Relaxed crystal structures

Ta3N5 (Cmcm), relaxed in HSE06:
{"group": "Cmcm", "cell": {"a": 3.868, "b": 10.244, "c": 10.275}, "sites": [["Ta", "4c", 0, 0.1965, 0.25], ["Ta", "8f", 0, 0.1336, 0.5598], ["N", "4c", 0, 0.7631, 0.25], ["N", "8f", 0, 0.0469, 0.1185], ["N", "8f", 0, 0.3072, 0.0742]]}

Ga2TiO5 (Cmcm), relaxed in HSE06:
{"group": "Cmcm", "cell": {"a": 3.601, "b": 9.823, "c": 10.008}, "sites": [["Ga", "8f", 0, 0.1372, 0.0571], ["Ti", "4c", 0, 0.8231, 0.25], ["O", "4c", 0, 0.2538, 0.25], ["O", "8f", 0, 0.0458, 0.6185], ["O", "8f", 0, 0.3066, 0.5765]]}

Dy2O2(CO3) (Cmcm), relaxed in HSE06:
{"group": "Cmcm", "cell": {"a": 3.767, "b": 6.82, "c": 15.036}, "sites": [["Dy", "8f", 0, 0.1651, 0.0932], ["C", "4c", 0, 0.4281, 0.25], ["O", "4c", 0, 0.2434, 0.25], ["O", "8f", 0, 0.1636, 0.5575], ["O", "8f", 0, 0.484, 0.6746]]}

Nd2O2(CO3) (Cmcm), relaxed in HSE06:
{"group": "Cmcm", "cell": {"a": 3.932, "b": 7.061, "c": 15.646}, "sites": [["Nd", "8f", 0, 0.1647, 0.0947], ["C", "4c", 0, 0.4283, 0.25], ["O", "4c", 0, 0.2491, 0.25], ["O", "8f", 0, 0.1646, 0.5577], ["O", "8f", 0, 0.4857, 0.6777]]}
